Relaxed point defects in Li2TaNbO6 (R3)

Each is one defect in a periodic cell, named by the atoms that it adds and removes. Nearby atoms may have rearranged, and its site needn't be the most stable one. Unless it was free, the lattice is the bulk crystal's, which may come from another functional.

One interstitial Li atom (Li39Nb19O114Ta19, charge +1), loosely relaxed in r2SCAN:
191
Lattice="7.7044 10.379 4.6134 12.8407 -1.4827 -4.6134 -5.1363 11.8617 -4.6134" pbc="T T T"
Li 7.708 10.374 -9.204
O 9.357 7.229 -7.631
O 7.042 8.948 -7.629
O 4.147 10.525 -7.628
O 9.282 10.522 -7.628
O 6.797 11.674 -7.631
O 9.603 13.387 -7.623
Li 7.703 13.351 -6.969
Li 5.136 8.897 -6.948
Li 10.274 8.905 -6.946
Nb 10.246 5.954 -6.254
Nb 2.568 10.382 -6.226
Nb 7.714 10.391 -6.23
Nb 10.288 14.821 -6.235
O 11.255 4.56 -5.362
O 11.182 1.286 -5.307
O 8.601 5.735 -5.311
O 5.8 7.477 -5.312
O 10.936 7.466 -5.305
O 3.577 9.037 -5.31
O 8.712 9.038 -5.308
O 0.9 10.186 -5.31
O 6.044 10.188 -5.307
O 11.175 10.18 -5.303
O -1.902 11.92 -5.306
O 3.234 11.926 -5.311
O 8.373 11.946 -5.321
O 6.144 13.489 -5.312
O 11.262 13.479 -5.303
O 8.566 14.722 -5.316
O 10.931 16.368 -5.312
O 13.837 17.931 -5.306
Li 10.268 2.962 -4.59
Li 2.585 7.417 -4.591
Li 7.703 7.416 -4.59
Li 12.844 7.421 -4.59
Li 0.003 11.867 -4.585
Li 5.14 11.868 -4.589
Li 10.271 11.858 -4.584
Li 12.838 16.308 -4.588
Li 7.706 16.312 -4.161
Ta 12.842 4.448 -4.118
Ta 10.277 -0.008 -3.935
Ta 7.702 4.447 -3.929
Ta 0.004 8.916 -3.923
Ta 5.15 8.909 -3.94
Ta 10.265 8.9 -3.935
Ta -2.562 13.344 -3.929
Ta 2.569 13.343 -3.925
Ta 12.844 13.345 -3.925
Ta 7.705 13.354 -3.931
Ta 10.267 17.789 -3.931
Ta 15.393 17.798 -3.939
O 9.63 1.539 -3.018
O 6.719 3.107 -3.011
O 11.878 3.175 -3.005
O 4.236 4.258 -3.007
O 9.361 4.268 -3.008
O 14.427 4.252 -3.004
O 12.222 5.92 -3.005
O 1.919 5.977 -3.023
O 7.042 5.978 -3.015
O -0.996 7.569 -3.022
O 4.151 7.558 -3.02
O 9.28 7.554 -3.019
O 14.425 7.553 -3.01
O 1.665 8.723 -3.019
O 6.796 8.706 -3.013
O 11.928 8.687 -3.015
O -0.666 10.437 -3.01
O 4.48 10.429 -3.018
O 9.611 10.423 -3.015
O 14.742 10.422 -3.011
O 1.579 12.007 -3.01
O 6.719 12.019 -3.018
O 11.851 12.003 -3.015
O -0.913 13.163 -3.009
O 4.227 13.158 -3.013
O 9.365 13.162 -3.027
O 14.495 13.157 -3.007
O 1.904 14.874 -3.016
O 7.057 14.875 -2.978
O 12.176 14.875 -3.016
O 4.148 16.448 -3.028
O 9.274 16.466 -2.977
O 14.413 16.457 -3.017
O 6.787 17.591 -2.977
O 11.915 17.602 -3.015
O 9.604 19.323 -3.028
Li 0.003 5.933 -2.407
Li 10.283 5.937 -2.355
Li 15.405 5.919 -2.365
Li 7.713 1.483 -2.333
Li 5.145 5.931 -2.332
Li 2.576 10.389 -2.331
Li 7.707 10.384 -2.334
Li 12.839 10.377 -2.333
Li 0.001 14.835 -2.333
Li 5.145 14.834 -2.332
Li 10.269 14.832 -2.334
Li 15.402 14.83 -2.331
Li 7.708 19.271 -2.335
Nb -0.002 2.93 -1.641
Nb 5.144 2.963 -1.607
Nb 10.262 2.958 -1.621
Li 12.843 4.451 -1.619
Nb 2.603 7.429 -1.641
Nb 7.712 7.404 -1.616
Nb 12.843 7.43 -1.621
Nb 17.965 7.415 -1.615
Nb 0.003 11.868 -1.607
Nb 5.138 11.866 -1.61
Nb 10.277 11.863 -1.612
Nb 15.406 11.86 -1.607
Nb 2.569 16.308 -1.612
Nb 12.84 16.309 -1.61
Nb 5.141 20.757 -1.61
Nb 7.707 16.311 -1.529
O 0.891 7.248 -0.751
O 1.006 1.615 -0.696
O 6.148 1.618 -0.692
O 3.473 2.766 -0.69
O 8.612 2.783 -0.691
O 0.7 4.501 -0.75
O 5.801 4.508 -0.688
O 11.038 4.496 -0.701
O 13.786 5.987 -0.701
O 3.568 6.074 -0.692
O 8.729 6.053 -0.707
O 6.041 7.213 -0.695
O 11.179 7.209 -0.701
O 16.288 7.207 -0.706
O 8.373 8.948 -0.692
O 13.516 8.943 -0.689
O 3.238 8.959 -0.696
O 18.638 8.955 -0.694
O 1.005 10.519 -0.688
O 6.146 10.516 -0.699
O 11.281 10.514 -0.697
O 16.416 10.518 -0.688
O 3.47 11.664 -0.694
O 8.607 11.659 -0.698
O 13.738 11.659 -0.693
O 0.664 13.41 -0.692
O 5.797 13.407 -0.691
O 10.943 13.403 -0.696
O 16.071 13.403 -0.688
O 8.707 14.947 -0.667
O 3.57 14.961 -0.696
O 13.845 14.965 -0.693
O 0.897 16.11 -0.699
O 6.024 16.123 -0.668
O 11.174 16.106 -0.692
O 3.228 17.853 -0.696
O 8.387 17.858 -0.666
O 6.147 19.415 -0.691
O 3.468 20.556 -0.7
Li 2.577 4.445 0.023
Li 7.706 4.453 0.03
Li 5.143 8.9 0.023
Li 10.28 8.893 0.025
Li 15.416 8.896 0.031
Li 2.566 13.342 0.029
Li 7.703 13.331 0.023
Li 12.847 13.342 0.029
Li 5.129 17.803 0.023
Ta 5.144 5.939 0.678
Ta 10.281 5.928 0.683
Ta 2.569 10.384 0.684
Ta 7.71 10.364 0.674
Ta 12.84 10.382 0.688
Ta 5.12 14.82 0.691
Ta 10.29 14.817 0.691
O 4.128 4.604 1.596
O 6.79 5.744 1.601
O 9.62 7.449 1.596
O 4.471 7.464 1.594
O 6.709 9.038 1.599
O 11.849 9.038 1.598
O 4.225 10.191 1.601
O 9.36 10.185 1.599
O 14.498 10.193 1.6
O 7.04 11.904 1.593
O 12.179 11.907 1.604
O 4.138 13.479 1.604
O 9.29 13.473 1.592
O 6.786 14.629 1.593
O 4.457 16.357 1.592
Li 7.709 7.414 2.279
Li 5.134 11.859 2.281
Li 10.279 11.855 2.283

One interstitial Nb atom (Li16Nb9O48Ta8, charge +3), loosely relaxed in r2SCAN:
81
Lattice="-5.1363 -8.8963 0 -10.2726 0 0 -5.1363 -2.9654 -9.2268" pbc="T T T"
Li -20.455 -11.843 -9.194
Li -17.876 -7.415 -9.194
Li -12.756 -7.411 -8.798
Ta -18.015 -10.351 -8.603
Ta -12.798 -10.341 -8.549
Ta -15.344 -5.967 -8.537
Ta -10.192 -5.931 -8.396
O -16.296 -10.548 -7.665
O -11.145 -10.546 -7.651
O -10.953 -4.367 -7.682
O -5.719 -4.419 -7.665
O -13.808 -2.822 -7.655
O -8.671 -2.788 -7.665
O -13.455 -8.835 -7.562
O -8.33 -8.84 -7.619
O -16.358 -7.297 -7.634
O -13.7 -6.158 -7.583
O -11.208 -7.259 -7.537
O -8.548 -6.064 -7.532
Li -12.845 -4.448 -7.055
Li -7.616 -4.376 -7.133
Li -15.388 -8.9 -7.017
Li -10.225 -8.917 -6.941
Nb -5.075 -2.964 -6.27
Nb -10.322 -2.859 -6.326
Nb -12.834 -7.476 -6.15
Nb -7.643 -7.455 -6.228
O -9.35 -4.349 -5.411
O -6.812 -3.177 -5.418
O -14.706 -10.326 -5.322
O -9.582 -10.329 -5.316
O -16.916 -8.793 -5.288
O -9.305 -7.665 -5.267
O -12.097 -5.893 -5.279
O -6.98 -5.91 -5.309
O -14.369 -4.295 -5.316
O -11.932 -3.133 -5.307
O -11.816 -8.786 -5.233
O -14.483 -7.587 -5.231
Li -7.678 -1.52 -4.674
Li -10.229 -6.017 -4.596
Li -5.117 -5.882 -4.631
Li -12.824 -1.49 -4.625
Ta -7.844 -4.432 -4.225
Ta -12.716 -4.524 -4.038
Ta -15.394 -8.907 -3.944
Ta -10.199 -8.92 -3.929
O -6.15 -4.634 -3.097
O -13.675 -9.128 -3.043
O -8.559 -9.121 -2.99
O -5.786 -7.459 -2.96
O -10.89 -7.411 -2.997
O -13.861 -5.692 -3.042
O -8.677 -5.733 -3.04
O -11.163 -4.641 -2.992
O -8.308 -2.987 -3.033
O -3.246 -2.93 -3.011
O -5.989 -1.502 -3.009
O -11.221 -1.397 -3.007
Li -7.724 -7.383 -2.452
Li -10.222 -3.009 -2.358
Li -12.841 -7.361 -2.329
Nb -4.977 -3.251 -2.148
Nb -5.165 -5.936 -1.669
Li -7.78 -4.478 -1.673
Nb -7.703 -1.405 -1.677
Nb -10.244 -5.965 -1.612
Nb -2.393 -1.41 -1.594
O -6.586 -2.94 -0.809
O -12.106 -8.865 -0.708
O -6.944 -8.803 -0.662
O -14.307 -7.301 -0.735
O -9.204 -7.287 -0.714
O -11.899 -6.115 -0.702
O -6.843 -5.965 -0.69
O -9.474 -4.421 -0.699
O -11.757 -2.832 -0.696
O -4.165 -1.765 -0.739
O -9.265 -1.728 -0.688
O -4.37 -4.39 -0.54
Li -5.083 -0.014 -0.04

One interstitial Nb atom (Li16Nb9O48Ta8, charge +1), loosely relaxed in r2SCAN:
81
Lattice="-5.1363 -8.8963 0 -10.2726 0 0 -5.1363 -2.9654 -9.2268" pbc="T T T"
Li -10.247 -2.982 -9.2
Ta -17.983 -10.289 -8.679
Li -12.943 -7.412 -8.607
Ta -12.825 -10.397 -8.457
Ta -10.288 -5.962 -8.537
Ta -15.389 -5.922 -8.505
O -10.964 -4.42 -7.661
O -16.317 -10.585 -7.62
O -11.134 -10.55 -7.641
O -8.381 -8.836 -7.614
O -16.4 -7.284 -7.646
O -11.298 -7.266 -7.562
O -8.651 -6.147 -7.623
O -5.771 -4.382 -7.612
O -8.698 -2.86 -7.613
O -13.779 -2.811 -7.614
O -13.491 -8.883 -7.497
O -13.771 -6.127 -7.491
Li -7.699 -4.478 -7.247
Li -15.407 -8.894 -7
Li -10.288 -8.897 -6.951
Li -12.81 -4.457 -6.938
Nb -7.718 -7.483 -6.265
Nb -10.338 -2.899 -6.287
Nb -4.966 -2.945 -6.292
Nb -12.816 -7.404 -6.07
O -6.943 -5.887 -5.421
O -9.294 -4.332 -5.386
O -6.77 -3.03 -5.397
O -14.757 -10.325 -5.275
O -9.567 -10.299 -5.289
O -16.967 -8.78 -5.292
O -9.344 -7.621 -5.283
O -14.356 -4.295 -5.28
O -11.935 -3.177 -5.287
O -11.825 -8.784 -5.233
O -14.505 -7.592 -5.223
O -12.103 -5.872 -5.231
Li -15.339 -5.904 -4.656
Li -12.839 -10.348 -4.623
Li -10.216 -5.941 -4.594
Li -2.574 -1.505 -4.538
Ta -7.633 -4.393 -4.384
Ta -15.448 -8.906 -3.93
Ta -10.249 -8.923 -3.904
Ta -12.767 -4.442 -3.879
O -8.621 -5.826 -3.145
O -5.977 -4.549 -3.139
O -13.755 -9.095 -3.002
O -8.602 -9.126 -2.977
O -10.907 -7.395 -3
O -5.841 -7.377 -2.991
O -13.766 -5.806 -3.018
O -11.123 -4.62 -2.951
O -8.388 -2.989 -3.002
O -3.186 -2.922 -2.977
O -6.122 -1.369 -2.984
O -11.263 -1.334 -2.974
Li -12.79 -7.359 -2.361
Li -5.057 -2.922 -2.394
Li -7.677 -7.583 -2.28
Li -10.288 -2.933 -2.336
Nb -7.657 -4.601 -1.78
Nb -10.118 -5.988 -1.664
Nb -5.13 -5.876 -1.741
Nb -2.566 -1.493 -1.559
Nb -7.735 -1.383 -1.648
O -12.129 -8.857 -0.679
O -7.033 -8.839 -0.662
O -14.369 -7.279 -0.681
O -9.224 -7.334 -0.655
O -4.51 -4.382 -0.701
O -6.821 -2.945 -0.704
O -9.352 -1.665 -0.67
O -4.259 -1.709 -0.686
O -11.865 -6.116 -0.623
O -6.875 -6.094 -0.57
O -9.455 -4.33 -0.591
O -11.814 -2.829 -0.648
Li -5.128 -8.849 -0.002
Li -12.783 -4.453 -0.015

One interstitial Nb atom (Li16Nb9O48Ta8, charge -1), loosely relaxed in r2SCAN:
81
Lattice="-5.1363 -8.8963 0 -10.2726 0 0 -5.1363 -2.9654 -9.2268" pbc="T T T"
Li -17.925 -7.455 -9.226
Ta -17.955 -10.378 -8.796
Li -12.827 -7.414 -8.622
Ta -12.831 -10.367 -8.49
Ta -15.371 -5.934 -8.494
Ta -10.268 -5.945 -8.489
O -16.31 -10.585 -7.621
O -11.152 -10.535 -7.632
O -8.328 -8.854 -7.621
O -16.358 -7.299 -7.631
O -8.591 -6.141 -7.611
O -10.959 -4.415 -7.629
O -5.77 -4.384 -7.614
O -13.81 -2.798 -7.61
O -8.694 -2.832 -7.608
O -13.491 -8.858 -7.494
O -11.24 -7.28 -7.497
O -13.736 -6.115 -7.493
Li -7.684 -4.455 -7.204
Li -15.42 -8.91 -6.973
Li -10.224 -8.917 -6.973
Li -12.816 -4.423 -6.956
Nb -7.726 -7.533 -6.289
Nb -10.333 -2.867 -6.289
Nb -4.994 -2.949 -6.292
Nb -12.821 -7.414 -6.069
O -6.936 -5.919 -5.416
O -9.33 -4.364 -5.412
O -6.793 -3.075 -5.425
O -14.763 -10.294 -5.29
O -9.578 -10.31 -5.279
O -16.956 -8.782 -5.28
O -9.361 -7.662 -5.295
O -14.348 -4.296 -5.286
O -11.937 -3.163 -5.287
O -11.864 -8.799 -5.199
O -14.508 -7.563 -5.216
O -12.104 -5.884 -5.213
Li -10.226 -5.987 -4.614
Li -15.37 -5.885 -4.604
Li -7.739 -1.5 -4.615
Li -2.554 -1.49 -4.534
Ta -7.685 -4.448 -4.384
Ta -15.419 -8.866 -3.887
Ta -10.264 -8.938 -3.892
Ta -12.788 -4.443 -3.888
O -8.557 -5.923 -3.16
O -5.98 -4.478 -3.155
O -8.51 -2.946 -3.162
O -13.767 -9.073 -3.007
O -8.614 -9.124 -2.96
O -10.905 -7.396 -3.013
O -5.842 -7.337 -2.98
O -13.794 -5.775 -3.013
O -11.12 -4.618 -2.971
O -3.173 -2.914 -2.97
O -6.108 -1.408 -2.977
O -11.27 -1.314 -2.969
Li -12.813 -7.417 -2.378
Li -10.337 -2.912 -2.353
Li -5.03 -2.924 -2.375
Li -7.699 -7.514 -2.347
Nb -7.686 -4.449 -1.807
Nb -10.087 -5.941 -1.705
Nb -5.193 -5.788 -1.701
Nb -7.772 -1.62 -1.706
Nb -2.55 -1.484 -1.545
O -12.166 -8.883 -0.661
O -9.227 -7.316 -0.666
O -14.417 -7.24 -0.661
O -4.436 -4.36 -0.67
O -9.394 -1.681 -0.678
O -7.014 -8.837 -0.643
O -11.86 -6.112 -0.648
O -6.92 -6.061 -0.573
O -9.46 -4.318 -0.564
O -6.688 -2.984 -0.566
O -11.818 -2.838 -0.642
O -4.226 -1.686 -0.648
Li -15.376 -8.86 -0.014
Li -5.162 -0.006 -0.016

One interstitial Nb atom (Li16Nb9O48Ta8, charge +5), loosely relaxed in r2SCAN:
81
Lattice="-5.1363 -8.8963 0 -10.2726 0 0 -5.1363 -2.9654 -9.2268" pbc="T T T"
Ta -17.979 -10.493 -8.553
Li -15.397 -8.828 -8.58
Ta -15.321 -5.781 -8.581
Ta -12.881 -10.336 -8.517
Ta -10.453 -5.838 -8.531
O -16.465 -7.254 -7.752
O -8.328 -8.754 -7.732
O -8.636 -6.164 -7.726
O -11.219 -10.525 -7.623
O -16.316 -10.419 -7.621
O -13.649 -8.814 -7.616
O -11.316 -7.241 -7.623
O -13.771 -6.074 -7.606
O -5.829 -4.351 -7.635
O -10.997 -4.34 -7.589
O -13.841 -2.812 -7.586
O -8.751 -2.781 -7.631
Li -10.303 -8.849 -7.051
Li -7.737 -4.41 -7.06
Li -12.867 -4.421 -6.834
Li -15.437 -8.924 -6.504
Nb -12.912 -7.384 -6.207
Nb -10.281 -2.927 -6.199
Nb -5.168 -2.9 -6.232
Nb -7.72 -7.371 -6.104
O -9.631 -10.247 -5.324
O -17.004 -8.731 -5.257
O -11.885 -8.734 -5.3
O -14.56 -7.598 -5.264
O -9.412 -7.54 -5.318
O -12.256 -5.838 -5.316
O -7.022 -5.809 -5.342
O -9.284 -4.266 -5.301
O -14.452 -4.246 -5.295
O -11.964 -3.13 -5.326
O -6.845 -3.081 -5.304
O -14.789 -10.273 -5.236
Li -10.36 -5.853 -4.838
Li -7.742 -10.385 -4.678
Li -12.891 -10.32 -4.678
Li -15.397 -5.891 -4.666
Ta -10.374 -8.868 -3.998
Ta -12.909 -4.395 -3.954
Ta -7.649 -4.318 -3.994
Ta -15.416 -8.922 -3.856
O -8.619 -5.788 -3.083
O -13.766 -9.03 -2.956
O -8.678 -9.007 -3.016
O -5.866 -7.352 -2.977
O -10.984 -7.331 -3.019
O -13.862 -5.719 -2.98
O -11.211 -4.593 -3.046
O -6.066 -4.589 -2.993
O -8.386 -2.883 -2.991
O -3.251 -2.864 -3.007
O -6.156 -1.302 -3.001
O -11.284 -1.315 -2.927
Li -12.872 -7.344 -2.386
Li -10.307 -2.93 -2.385
Li -5.146 -2.937 -2.372
Li -7.723 -7.397 -2.302
Nb -10.111 -5.864 -1.929
Nb -5.244 -6.018 -1.699
Nb -7.708 -1.447 -1.659
Nb -2.723 -1.301 -1.719
O -12.174 -8.787 -0.683
O -7.122 -8.767 -0.695
O -14.408 -7.189 -0.664
O -9.338 -7.143 -0.674
O -6.827 -6.069 -0.667
O -11.958 -5.986 -0.671
O -9.701 -4.389 -0.691
O -4.419 -4.348 -0.686
O -11.948 -2.855 -0.669
O -6.725 -2.807 -0.689
O -4.269 -1.667 -0.678
O -9.409 -1.639 -0.714
Li -10.238 -8.823 -0.023
Li -5.231 -8.825 -0.023
Li -7.744 -4.437 -0.03
Nb -2.611 -4.416 -0.001

One interstitial Nb atom (Li16Nb9O48Ta8, atomic moments summing to 0.9 μB), loosely relaxed in r2SCAN:
81
Lattice="-5.1363 -8.8963 0 -10.2726 0 0 -5.1363 -2.9654 -9.2268" pbc="T T T"
Li -10.277 -2.978 -9.21
Ta -17.975 -10.339 -8.737
Li -12.897 -7.424 -8.617
Ta -12.824 -10.382 -8.472
Ta -10.282 -5.953 -8.513
Ta -15.382 -5.935 -8.501
O -16.313 -10.589 -7.624
O -11.143 -10.544 -7.634
O -8.353 -8.856 -7.617
O -16.375 -7.3 -7.64
O -8.617 -6.149 -7.621
O -10.959 -4.418 -7.641
O -5.769 -4.388 -7.617
O -13.799 -2.809 -7.615
O -8.696 -2.845 -7.613
O -13.493 -8.875 -7.495
O -11.269 -7.275 -7.529
O -13.753 -6.126 -7.499
Li -7.693 -4.469 -7.225
Li -15.411 -8.907 -6.985
Li -10.258 -8.906 -6.951
Li -12.814 -4.441 -6.945
Nb -7.721 -7.511 -6.281
Nb -4.982 -2.952 -6.286
Nb -10.333 -2.88 -6.285
Nb -12.817 -7.411 -6.069
O -6.939 -5.909 -5.416
O -9.316 -4.349 -5.396
O -6.782 -3.065 -5.418
O -14.758 -10.309 -5.279
O -9.57 -10.311 -5.281
O -16.959 -8.782 -5.288
O -9.354 -7.647 -5.294
O -14.35 -4.301 -5.284
O -11.938 -3.166 -5.288
O -11.841 -8.796 -5.221
O -14.506 -7.575 -5.224
O -12.105 -5.878 -5.222
Li -10.215 -5.965 -4.599
Li -15.353 -5.893 -4.628
Li -7.711 -1.485 -4.618
Li -2.559 -1.496 -4.542
Ta -7.662 -4.43 -4.384
Ta -15.428 -8.878 -3.907
Ta -10.255 -8.932 -3.898
Ta -12.775 -4.443 -3.881
O -8.593 -5.879 -3.148
O -5.977 -4.503 -3.146
O -8.437 -2.953 -3.089
O -13.761 -9.058 -3
O -8.607 -9.122 -2.968
O -10.908 -7.396 -3.009
O -5.847 -7.348 -2.993
O -13.783 -5.783 -3.011
O -11.118 -4.618 -2.963
O -3.175 -2.916 -2.973
O -6.113 -1.391 -2.985
O -11.259 -1.318 -2.969
Li -12.81 -7.374 -2.352
Li -10.315 -2.918 -2.35
Li -5.034 -2.926 -2.368
Li -7.687 -7.541 -2.303
Nb -7.67 -4.51 -1.799
Nb -10.109 -5.976 -1.682
Nb -5.17 -5.83 -1.72
Nb -7.757 -1.489 -1.679
Nb -2.554 -1.486 -1.553
O -12.16 -8.865 -0.673
O -7.02 -8.832 -0.656
O -14.401 -7.255 -0.669
O -9.231 -7.329 -0.66
O -4.472 -4.369 -0.688
O -9.374 -1.685 -0.681
O -4.234 -1.693 -0.663
O -11.867 -6.117 -0.643
O -6.91 -6.077 -0.578
O -9.456 -4.326 -0.586
O -6.734 -2.957 -0.628
O -11.816 -2.834 -0.646
Li -5.117 -8.854 0
Li -12.799 -4.466 -0.022

One interstitial Nb atom (Li16Nb9O48Ta8, charge +2, atomic moments summing to 0.9 μB), loosely relaxed in r2SCAN:
81
Lattice="-5.1363 -8.8963 0 -10.2726 0 0 -5.1363 -2.9654 -9.2268" pbc="T T T"
Li -17.873 -7.44 -9.157
Li -12.758 -7.408 -8.796
Ta -18.019 -10.367 -8.61
Ta -12.768 -10.376 -8.6
Ta -15.358 -5.965 -8.544
Ta -10.201 -5.912 -8.395
O -16.301 -10.546 -7.662
O -11.132 -10.548 -7.659
O -5.737 -4.419 -7.67
O -13.803 -2.835 -7.65
O -8.673 -2.769 -7.656
O -13.444 -8.843 -7.578
O -8.323 -8.848 -7.614
O -16.358 -7.306 -7.633
O -13.719 -6.16 -7.595
O -10.973 -4.371 -7.633
O -11.221 -7.254 -7.533
O -8.556 -6.068 -7.518
Li -7.631 -4.371 -7.14
Li -15.372 -8.91 -7.018
Li -12.844 -4.47 -7.024
Li -10.223 -8.912 -6.949
Nb -5.075 -2.968 -6.272
Nb -10.303 -2.867 -6.326
Nb -12.838 -7.508 -6.165
Nb -7.641 -7.462 -6.224
O -9.317 -4.334 -5.399
O -6.806 -3.164 -5.421
O -14.715 -10.311 -5.315
O -9.581 -10.332 -5.318
O -16.925 -8.792 -5.273
O -9.311 -7.659 -5.278
O -12.106 -5.903 -5.301
O -6.964 -5.913 -5.312
O -14.37 -4.313 -5.334
O -11.92 -3.142 -5.314
O -11.817 -8.807 -5.229
O -14.484 -7.578 -5.247
Li -7.694 -1.528 -4.66
Li -10.237 -5.999 -4.629
Li -15.372 -5.91 -4.628
Li -12.824 -1.507 -4.631
Ta -7.804 -4.444 -4.212
Ta -12.718 -4.535 -4.057
Ta -15.389 -8.908 -3.925
Ta -10.201 -8.912 -3.936
O -6.125 -4.598 -3.111
O -3.21 -2.926 -3.096
O -13.658 -9.119 -3.043
O -8.564 -9.13 -3.007
O -10.886 -7.401 -3.007
O -5.771 -7.421 -2.976
O -13.826 -5.728 -3.044
O -8.649 -5.735 -3.031
O -11.149 -4.644 -3.015
O -8.302 -2.974 -3.039
O -5.974 -1.472 -2.97
O -11.169 -1.362 -2.966
Li -7.697 -7.421 -2.413
Li -10.218 -3.001 -2.372
Li -12.837 -7.369 -2.349
Nb -4.944 -3.186 -2.096
Nb -5.14 -5.889 -1.691
Li -7.761 -4.476 -1.661
Nb -7.721 -1.422 -1.663
Nb -10.248 -5.955 -1.622
Nb -2.463 -1.495 -1.614
O -6.651 -2.947 -0.781
O -12.118 -8.871 -0.698
O -6.985 -8.798 -0.676
O -14.319 -7.286 -0.727
O -9.222 -7.272 -0.716
O -11.896 -6.12 -0.705
O -6.832 -5.959 -0.703
O -9.477 -4.409 -0.713
O -11.787 -2.872 -0.693
O -9.302 -1.717 -0.695
O -4.228 -1.687 -0.636
O -4.354 -4.387 -0.504
Li -15.365 -8.885 -0.021
Li -10.229 -8.885 -0.033

One interstitial Nb atom (Li16Nb9O48Ta8, charge +4, atomic moments summing to 0.9 μB), loosely relaxed in r2SCAN:
81
Lattice="-5.1363 -8.8963 0 -10.2726 0 0 -5.1363 -2.9654 -9.2268" pbc="T T T"
Nb -7.721 -7.358 -9.151
Ta -17.981 -10.488 -8.571
Li -15.386 -8.85 -8.57
Ta -15.308 -5.792 -8.585
Ta -12.878 -10.333 -8.528
Ta -10.45 -5.839 -8.545
O -8.362 -8.798 -7.715
O -16.376 -7.263 -7.706
O -8.675 -6.111 -7.686
O -11.221 -10.529 -7.624
O -16.317 -10.422 -7.623
O -13.648 -8.812 -7.621
O -11.309 -7.247 -7.629
O -13.742 -6.06 -7.616
O -5.825 -4.36 -7.63
O -11.01 -4.337 -7.609
O -13.841 -2.818 -7.594
O -8.751 -2.777 -7.635
Li -10.304 -8.862 -7.04
Li -7.742 -4.393 -7.043
Li -12.862 -4.414 -6.836
Li -15.424 -8.913 -6.498
Nb -12.899 -7.376 -6.212
Nb -10.291 -2.919 -6.205
Nb -5.169 -2.916 -6.238
Nb -7.713 -7.371 -6.145
O -9.628 -10.262 -5.325
O -16.998 -8.726 -5.26
O -11.876 -8.737 -5.313
O -14.546 -7.595 -5.269
O -9.4 -7.556 -5.323
O -12.246 -5.837 -5.31
O -7.035 -5.813 -5.334
O -14.454 -4.255 -5.29
O -9.293 -4.265 -5.311
O -11.971 -3.132 -5.329
O -6.849 -3.089 -5.312
O -14.797 -10.273 -5.243
Li -10.342 -5.866 -4.828
Li -7.734 -10.38 -4.678
Li -12.896 -10.324 -4.681
Li -5.136 -5.898 -4.639
Ta -10.353 -8.877 -4.004
Ta -7.668 -4.339 -3.992
Ta -12.914 -4.394 -3.939
Ta -15.431 -8.889 -3.848
O -8.656 -5.774 -3.07
O -13.763 -9.031 -2.973
O -8.672 -9.005 -3.014
O -10.989 -7.336 -3.039
O -5.852 -7.334 -2.977
O -13.866 -5.731 -2.995
O -11.215 -4.584 -3.043
O -6.084 -4.595 -3.002
O -8.393 -2.879 -3.003
O -3.255 -2.853 -3.015
O -6.149 -1.311 -3.013
O -11.282 -1.309 -2.932
Li -12.878 -7.346 -2.381
Li -5.145 -2.957 -2.373
Li -10.311 -2.926 -2.381
Li -7.717 -7.372 -2.309
Nb -10.17 -5.876 -1.904
Nb -5.217 -5.969 -1.654
Nb -7.708 -1.449 -1.674
Nb -2.709 -1.313 -1.703
O -12.167 -8.795 -0.695
O -7.119 -8.762 -0.696
O -14.413 -7.22 -0.677
O -9.343 -7.15 -0.672
O -6.841 -6.071 -0.669
O -11.949 -6.024 -0.666
O -9.705 -4.379 -0.694
O -4.445 -4.348 -0.721
O -11.942 -2.801 -0.651
O -6.741 -2.811 -0.701
O -4.279 -1.66 -0.685
O -9.4 -1.63 -0.717
Li -10.245 -8.827 -0.019
Li -5.225 -8.829 -0.027
Li -7.748 -4.441 -0.038

Li in place of one Nb atom (Li17Nb7O48Ta8, charge -4), loosely relaxed in r2SCAN:
80
Lattice="-5.1363 -8.8963 0 -10.2726 0 0 -5.1363 -2.9654 -9.2268" pbc="T T T"
Li -15.395 -11.807 -9.193
Li -17.934 -7.46 -9.19
Li -12.908 -7.434 -9.19
Li -5.144 -2.962 -8.934
Ta -18 -10.421 -8.545
Ta -12.805 -10.378 -8.538
Ta -15.437 -5.893 -8.544
Ta -10.279 -5.928 -8.542
O -11.201 -10.522 -7.681
O -5.842 -4.442 -7.68
O -13.782 -2.843 -7.682
O -16.305 -10.568 -7.625
O -8.363 -8.868 -7.598
O -13.52 -8.837 -7.628
O -16.416 -7.29 -7.631
O -11.257 -7.278 -7.599
O -13.775 -6.124 -7.598
O -8.63 -6.116 -7.591
O -10.946 -4.415 -7.594
O -8.69 -2.817 -7.605
Li -15.414 -8.893 -6.97
Li -10.213 -9.134 -6.828
Li -13.089 -4.385 -6.818
Li -7.519 -4.257 -6.821
Li -5.136 -2.968 -6.382
Nb -12.824 -7.402 -6.229
Nb -7.723 -7.404 -6.231
Nb -10.273 -2.979 -6.225
O -14.737 -10.325 -5.292
O -16.982 -8.767 -5.292
O -11.878 -8.755 -5.279
O -14.514 -7.611 -5.302
O -9.378 -7.58 -5.297
O -12.15 -5.885 -5.296
O -7.029 -5.905 -5.282
O -9.302 -4.326 -5.285
O -11.924 -3.137 -5.292
O -9.62 -10.269 -5.193
O -14.363 -4.328 -5.187
O -6.846 -3.196 -5.187
Li -7.765 -10.407 -4.731
Li -15.406 -5.876 -4.707
Li -7.66 -1.518 -4.69
Li -10.277 -5.931 -4.502
Ta -10.234 -8.971 -3.974
Ta -12.933 -4.449 -3.969
Ta -7.663 -4.377 -3.975
Ta -15.416 -8.893 -3.912
Li -5.144 -2.969 -3.95
O -13.766 -9.081 -2.991
O -10.948 -7.362 -3.035
O -5.806 -7.379 -2.992
O -8.693 -5.8 -3.034
O -11.177 -4.635 -3.038
O -6.023 -4.647 -3.007
O -3.236 -2.892 -3.012
O -6.154 -1.36 -3.013
O -11.25 -1.338 -2.987
O -8.623 -9.045 -2.929
O -13.795 -5.816 -2.933
O -8.409 -2.944 -2.929
Li -12.79 -7.426 -2.294
Li -7.726 -7.36 -2.282
Li -10.31 -3.01 -2.292
Nb -10.276 -5.93 -1.684
Nb -5.121 -5.886 -1.607
Nb -7.681 -1.519 -1.614
Nb -2.613 -1.484 -1.61
O -12.148 -8.841 -0.718
O -7.04 -8.85 -0.683
O -14.419 -7.269 -0.677
O -9.267 -7.266 -0.709
O -11.934 -6.133 -0.71
O -6.818 -6.104 -0.721
O -9.619 -4.389 -0.712
O -11.862 -2.856 -0.715
O -9.365 -1.676 -0.683
O -4.444 -4.422 -0.601
O -6.748 -2.836 -0.596
O -4.226 -1.643 -0.604
